Relaxed surfaces of SmScO3 (Pnma)

Miller indices refer to the conventional cell with roughly a = 5.8 Å, b = 8.0 Å, c = 5.5 Å. A slab's termination, or an adsorbate's site, needn't be the most stable one. Unless it was free, the lattice is the bulk crystal's, which may come from another functional.

A (100) slab (24 O, 8 Sc and 8 Sm atoms), relaxed in r2SCAN:
40
Lattice="5.5128 0 0 0 7.9665 0 0 0 26.3959" pbc="T T F"
O 0.85 4.124 8.036
O 0.85 7.826 8.036
O 3.365 5.975 8.539
Sm 0.151 1.992 8.699
Sc 2.638 4.105 8.934
Sc 2.638 7.844 8.934
O 2.351 1.992 9.033
Sm 0.015 5.975 9.09
O 4.399 0.487 10.029
O 4.399 3.496 10.029
O 1.743 4.474 10.673
O 1.743 7.476 10.673
Sm 2.942 1.992 11.375
O 4.88 5.975 11.448
Sc 0.008 4.012 11.726
Sc 0.008 7.938 11.726
O 0.664 1.992 11.898
Sm 2.696 5.975 12.177
O 3.88 0.485 12.91
O 3.88 3.498 12.91
O 1.123 4.468 13.486
O 1.123 7.481 13.486
Sm 5.452 1.992 14.218
O 3.42 5.975 14.498
Sc 2.764 0.029 14.67
Sc 2.764 3.955 14.67
O 2.124 1.992 14.948
Sm 0.185 5.975 15.021
O 4.499 0.49 15.723
O 4.499 3.493 15.723
O 1.642 4.471 16.367
O 1.642 7.479 16.367
Sm 2.772 1.992 17.306
O 5.108 5.975 17.363
Sc 5.395 0.122 17.462
Sc 5.395 3.861 17.462
Sm 2.908 5.975 17.697
O 0.609 1.992 17.857
O 3.607 0.141 18.36
O 3.607 3.843 18.36

A (121) slab (48 O, 16 Sc and 16 Sm atoms), relaxed in r2SCAN:
80
Lattice="7.9828 0 0 -0.3687 11.2718 0 0 0 26.3323" pbc="T T F"
O 7.273 9.543 7.887
O 3.908 1.939 8.024
O 7.827 3.595 8.107
O 4.037 7.56 8.111
O 2.065 5.307 8.333
Sm 2.046 3.008 8.785
Sm 5.858 2.933 8.911
Sc 0.145 5.426 8.936
Sc -0.247 11.074 8.901
Sc 4.148 0.211 8.99
Sc 3.89 5.795 9.026
O 1.876 10.706 9.021
Sm 6.01 8.247 9.077
O 6.206 0.668 9.153
Sm 2.211 8.451 9.162
O 6.003 5.567 9.312
O 0.238 7.39 9.773
O 4.353 9.615 10.028
O 3.732 3.942 10.08
O 0.855 1.609 10.158
O 3.294 6.842 10.624
O 0.511 4.586 10.733
O 7.484 10.169 10.694
O 3.918 1.002 10.834
O 6.177 2.829 11.169
Sm 6.09 0.197 11.53
Sm 1.932 0.066 11.566
O 5.986 7.717 11.578
Sc -0.038 8.37 11.692
O 1.972 9.033 11.691
Sc 0.226 2.785 11.762
Sc 4.18 2.848 11.809
Sm 6.395 5.44 11.761
Sc 4.05 8.461 11.757
Sm 2.276 5.405 12.059
O 2.2 2.944 12.452
O 7.854 1.033 12.802
O 4.463 4.711 12.782
O 0.488 6.677 12.803
O 4.64 10.026 12.973
O 7.519 4.044 13.359
O 4.673 1.765 13.53
O 3.688 7.394 13.53
O -0.288 9.359 13.551
O 1.975 11.126 13.88
Sm 1.899 8.666 14.273
Sc -0.004 11.222 14.523
Sc 4.318 0.014 14.57
O 2.204 5.037 14.642
Sc 0.126 5.609 14.575
Sc 4.214 5.7 14.64
Sm 5.763 8.63 14.571
Sm 6.438 2.602 14.803
Sm 2.612 2.733 14.766
O 6.173 6.354 14.754
O 5.982 11.241 15.164
O 0.627 1.797 15.498
O 4.675 3.902 15.638
O 3.665 9.485 15.6
O 0.882 7.228 15.708
O 3.69 1.189 16.174
O 7.806 4.455 16.305
O 0.443 10.128 16.252
O 3.938 6.681 16.56
O 6.155 8.503 17.021
O 6.322 2.13 17.179
Sm 1.965 5.62 17.171
Sc 0.397 2.588 17.343
O 2.299 3.365 17.311
Sm 6.149 5.823 17.256
Sc 0.285 8.276 17.307
Sc 4.423 2.997 17.431
Sc 4.031 8.645 17.397
Sm 6.301 11.137 17.421
Sm 2.13 11.063 17.547
O 2.11 8.763 17.999
O 0.138 6.511 18.221
O 4.332 10.475 18.226
O 0.637 0.859 18.309
O 4.885 4.528 18.445

A (001) slab (24 O, 8 Sc and 8 Sm atoms), relaxed in r2SCAN:
40
Lattice="5.7736 0 0 0 7.9665 0 0 0 25.881" pbc="T T F"
O 3.776 4.152 7.999
O 3.776 7.797 7.999
O 5.578 1.992 8.369
Sc 5.613 0.037 8.834
Sm 3.209 1.992 8.808
Sc 5.613 3.947 8.834
Sm 2.72 5.975 8.755
O 0.368 5.975 9.073
O 1.715 0.48 9.92
O 1.715 3.503 9.92
O 4.713 0.401 10.578
O 4.713 3.582 10.578
O 3.219 5.975 10.901
Sm 0.415 1.992 11.403
Sc 2.903 0.008 11.578
Sc 2.903 3.975 11.578
Sm 5.475 5.975 11.637
O 2.672 1.992 12.22
O 1.207 4.534 12.664
O 1.207 7.416 12.664
O 4.094 4.534 13.217
O 4.094 7.416 13.217
O 5.559 1.992 13.661
Sm 2.588 5.975 14.244
Sc 0.016 0.008 14.303
Sc 0.016 3.975 14.303
Sm 3.302 1.992 14.478
O 0.332 5.975 14.98
O 1.826 0.401 15.303
O 1.826 3.582 15.303
O 4.601 0.48 15.961
O 4.601 3.503 15.961
O 3.255 5.975 16.808
Sc 2.726 0.037 17.047
Sc 2.726 3.947 17.047
Sm 0.323 1.992 17.073
Sm 5.607 5.975 17.126
O 2.692 1.992 17.512
O 0.889 4.152 17.882
O 0.889 7.797 17.882

A (120) slab (48 O, 16 Sc and 16 Sm atoms), relaxed in r2SCAN:
80
Lattice="5.5128 0 0 0 14.0287 0 0 0 28.1189" pbc="T T F"
O 3.787 12.616 7.829
O 1.507 5.888 8.073
Sm 2.894 10.662 8.231
O 4.737 3.559 8.321
O 4.148 8.702 8.339
Sc 2.862 0.19 8.506
Sm 2.636 3.94 8.619
Sc 2.824 7.224 8.61
O 0.737 10.876 8.573
O 1.751 1.847 8.835
O 4.37 0.736 9.575
Sc 5.476 2.482 9.758
O 1.583 8.21 9.753
Sc 5.458 9.477 9.838
Sm 5.366 12.648 9.795
O 3.514 5.842 9.856
Sm 0.231 6.148 10.061
O 2.076 13.247 10.078
O 3.839 10.787 10.237
O 1.15 4.162 10.571
O 3.858 3.173 11.044
O 4.79 8.104 11.354
O 1.06 10.633 11.369
Sm 2.839 1.127 11.485
O 0.636 1.56 11.734
Sc 2.802 4.854 11.658
Sc 2.716 11.893 11.663
Sm 2.609 8.671 11.866
O 4.441 13.022 11.898
O 1.645 6.568 12.167
O 4.421 5.503 12.72
Sm 5.437 3.407 12.995
O 1.701 13.073 12.996
O 3.354 10.521 13.111
Sc 0.015 0.222 13.212
Sc 5.448 7.231 13.171
O 2.125 3.943 13.388
Sm 0.048 11.035 13.419
O 3.858 1.44 13.516
O 1.014 8.944 13.867
O 3.77 7.918 14.252
O 1.101 1.393 14.603
Sm 2.805 5.827 14.7
O 4.881 12.918 14.731
Sc 2.772 2.611 14.907
Sc 2.691 9.631 14.948
O 0.598 6.341 15.008
O 4.457 3.788 15.123
Sm 2.68 13.454 15.124
O 1.665 11.359 15.398
O 4.401 10.294 15.952
O 1.685 3.839 16.221
Sm 5.365 8.191 16.252
O 3.393 1.273 16.385
Sc 5.473 4.969 16.456
Sc 0.046 12.008 16.461
Sm 0.083 1.706 16.634
O 3.817 6.228 16.75
O 2.033 8.758 16.765
O 1.102 13.689 17.075
O 3.906 12.7 17.548
O 1.083 6.075 17.882
O 4.832 3.615 18.041
Sm 2.987 10.713 18.058
Sm 2.609 4.213 18.324
Sc 2.701 7.385 18.281
O 0.758 11.02 18.263
Sc 2.72 0.351 18.361
O 4.339 8.652 18.366
O 1.614 2.097 18.544
O 4.508 0.986 19.284
O 3.493 5.986 19.545
Sc 0.068 9.638 19.508
Sm 5.392 12.922 19.5
Sc 0.106 2.643 19.613
O 1.392 8.16 19.78
O 1.981 13.303 19.798
Sm 0.137 6.199 19.888
O 4.263 10.974 20.045
O 1.031 4.246 20.29
